Relaxed structures: Sr4N2HBr

In Sr4N2HBr, one N atom in 8 was replaced by C, O or S. All runs used one cell of 32 atoms, in which the atoms and the lattice relaxed.

Sr4N2HBr (R-3m), relaxed in PBEsol:
{"group": "R-3m", "cell": {"a": 3.83, "c": 40.508}, "sites": [["Br", "3b", 0, 0, 0.5], ["H", "3a", 0, 0, 0], ["N", "6c", 0, 0, 0.2571], ["Sr", "6c", 0, 0, 0.1092], ["Sr", "6c", 0, 0, 0.3764]]}

Sr4N2HBr (R-3m), relaxed in HSE06:
{"group": "R-3m", "cell": {"a": 3.867, "c": 41.007}, "sites": [["Br", "3b", 0, 0, 0.5], ["H", "3a", 0, 0, 0], ["N", "6c", 0, 0, 0.2569], ["Sr", "6c", 0, 0, 0.109], ["Sr", "6c", 0, 0, 0.3771]]}

C substituting for N in Sr4N2HBr (R-3m), 1 in 8, spin-polarized, relaxed in r2SCAN:
{"group": "R3m", "cell": {"a": 7.804, "c": 40.827}, "sites": [["Br", "3a", 0, 0, 0.5009], ["Br", "9b", 0.0004, 0.5002, 0.5], ["C", "3a", 0, 0, 0.7433], ["H", "3a", 0, 0, 0.9997], ["H", "9b", 0.0004, 0.5002, 0.9998], ["N", "3a", 0, 0, 0.257], ["N", "9b", 0, 0.5, 0.743], ["N", "9b", 0.1667, 0.3334, 0.5903], ["Sr", "3a", 0, 0, 0.1095], ["Sr", "3a", 0, 0, 0.3763], ["Sr", "3a", 0, 0, 0.6232], ["Sr", "3a", 0, 0, 0.8909], ["Sr", "9b", 0.0003, 0.5002, 0.891], ["Sr", "9b", 0.0087, 0.5043, 0.1093], ["Sr", "9b", 0.1667, 0.3334, 0.9564], ["Sr", "9b", 0.1708, 0.3417, 0.7099]]}

C substituting for N in Sr4N2HBr (R-3m), 1 in 8, spin-polarized, relaxed in PBEsol:
{"group": "R3m", "cell": {"a": 7.69, "c": 40.64}, "sites": [["Br", "3a", 0, 0, 0.5009], ["Br", "9b", 0.167, 0.334, 0.8336], ["C", "3a", 0, 0, 0.7424], ["H", "3a", 0, 0, 0.9997], ["H", "9b", 0.0064, 0.5032, 0.9995], ["N", "3a", 0, 0, 0.2568], ["N", "9b", 0.0001, 0.5001, 0.7431], ["N", "9b", 0.0002, 0.5001, 0.2572], ["Sr", "3a", 0, 0, 0.1094], ["Sr", "3a", 0, 0, 0.3764], ["Sr", "3a", 0, 0, 0.6238], ["Sr", "3a", 0, 0, 0.891], ["Sr", "9b", 0.0001, 0.5, 0.891], ["Sr", "9b", 0.0072, 0.5036, 0.1102], ["Sr", "9b", 0.1672, 0.3345, 0.9566], ["Sr", "9b", 0.1708, 0.3416, 0.7087]]}

C substituting for N in Sr4N2HBr (R-3m), 1 in 8, spin-polarized, relaxed in HSE06:
{"group": "R3m", "cell": {"a": 7.794, "c": 40.947}, "sites": [["Br", "3a", 0, 0, 0.4991], ["Br", "9b", 0.1669, 0.3339, 0.8333], ["C", "3a", 0, 0, 0.2567], ["H", "3a", 0, 0, 0.0002], ["H", "9b", 0.167, 0.334, 0.3335], ["N", "3a", 0, 0, 0.7431], ["N", "9b", 0.0001, 0.5, 0.7431], ["N", "9b", 0.1667, 0.3334, 0.5903], ["Sr", "3a", 0, 0, 0.1089], ["Sr", "3a", 0, 0, 0.3771], ["Sr", "3a", 0, 0, 0.6234], ["Sr", "3a", 0, 0, 0.8906], ["Sr", "9b", 0.0001, 0.5001, 0.3772], ["Sr", "9b", 0.0089, 0.5044, 0.623], ["Sr", "9b", 0.1668, 0.3336, 0.4422], ["Sr", "9b", 0.1712, 0.3423, 0.2242]]}

O substituting for N in Sr4N2HBr (R-3m), 1 in 8, spin-polarized, relaxed in r2SCAN:
{"group": "R3m", "cell": {"a": 7.72, "c": 40.849}, "sites": [["Br", "3a", 0, 0, 0.499], ["Br", "9b", 0.0014, 0.5007, 0.4993], ["H", "3a", 0, 0, 0.0021], ["H", "9b", 0.1675, 0.335, 0.3347], ["N", "3a", 0, 0, 0.2564], ["N", "9b", 0.1669, 0.3337, 0.59], ["N", "9b", 0.1671, 0.3342, 0.0768], ["O", "3a", 0, 0, 0.7449], ["Sr", "3a", 0, 0, 0.1095], ["Sr", "3a", 0, 0, 0.3756], ["Sr", "3a", 0, 0, 0.6234], ["Sr", "3a", 0, 0, 0.8907], ["Sr", "9b", 0.0033, 0.5017, 0.1093], ["Sr", "9b", 0.1668, 0.3336, 0.2239], ["Sr", "9b", 0.1672, 0.3344, 0.9564], ["Sr", "9b", 0.1686, 0.3371, 0.7091]]}

O substituting for N in Sr4N2HBr (R-3m), 1 in 8, spin-polarized, relaxed in PBEsol:
{"group": "R3m", "cell": {"a": 7.632, "c": 40.417}, "sites": [["Br", "3a", 0, 0, 0.5011], ["Br", "9b", 0.1674, 0.3348, 0.8341], ["H", "3a", 0, 0, 0.9978], ["H", "9b", 0.0054, 0.5027, 0.9986], ["N", "3a", 0, 0, 0.7432], ["N", "9b", 0.0004, 0.5002, 0.7432], ["N", "9b", 0.0007, 0.5003, 0.2568], ["O", "3a", 0, 0, 0.2561], ["Sr", "3a", 0, 0, 0.1096], ["Sr", "3a", 0, 0, 0.3765], ["Sr", "3a", 0, 0, 0.6246], ["Sr", "3a", 0, 0, 0.8901], ["Sr", "9b", 0.0001, 0.5001, 0.1096], ["Sr", "9b", 0.0003, 0.5001, 0.3767], ["Sr", "9b", 0.0044, 0.5022, 0.6242], ["Sr", "9b", 0.1682, 0.3365, 0.2239]]}

S substituting for N in Sr4N2HBr (R-3m), 1 in 8, spin-polarized, relaxed in r2SCAN:
{"group": "R3m", "cell": {"a": 7.851, "c": 40.908}, "sites": [["Br", "3a", 0, 0, 0.5018], ["Br", "9b", 0.0004, 0.5002, 0.4999], ["H", "3a", 0, 0, 0.0009], ["H", "9b", 0.0044, 0.5022, 0.0001], ["N", "3a", 0, 0, 0.2564], ["N", "9b", 0.1668, 0.3336, 0.5901], ["N", "9b", 0.1668, 0.3337, 0.0769], ["S", "3a", 0, 0, 0.7432], ["Sr", "3a", 0, 0, 0.1099], ["Sr", "3a", 0, 0, 0.3758], ["Sr", "3a", 0, 0, 0.6232], ["Sr", "3a", 0, 0, 0.8908], ["Sr", "9b", 0.0007, 0.5003, 0.891], ["Sr", "9b", 0.0244, 0.5122, 0.1113], ["Sr", "9b", 0.1677, 0.3354, 0.9558], ["Sr", "9b", 0.1796, 0.3591, 0.7077]]}

S substituting for N in Sr4N2HBr (R-3m), 1 in 8, spin-polarized, relaxed in PBEsol:
{"group": "R3m", "cell": {"a": 7.76, "c": 40.442}, "sites": [["Br", "3a", 0, 0, 0.4982], ["Br", "9b", 0.1669, 0.3338, 0.8335], ["H", "3a", 0, 0, 0.9995], ["H", "9b", 0.1681, 0.3361, 0.3332], ["N", "3a", 0, 0, 0.7433], ["N", "9b", 0, 0.5, 0.2567], ["N", "9b", 0.0003, 0.5002, 0.7431], ["S", "3a", 0, 0, 0.2571], ["Sr", "3a", 0, 0, 0.1094], ["Sr", "3a", 0, 0, 0.3764], ["Sr", "3a", 0, 0, 0.6243], ["Sr", "3a", 0, 0, 0.89], ["Sr", "9b", 0.0019, 0.5009, 0.3772], ["Sr", "9b", 0.0258, 0.5129, 0.626], ["Sr", "9b", 0.167, 0.3341, 0.4425], ["Sr", "9b", 0.1786, 0.3571, 0.2218]]}
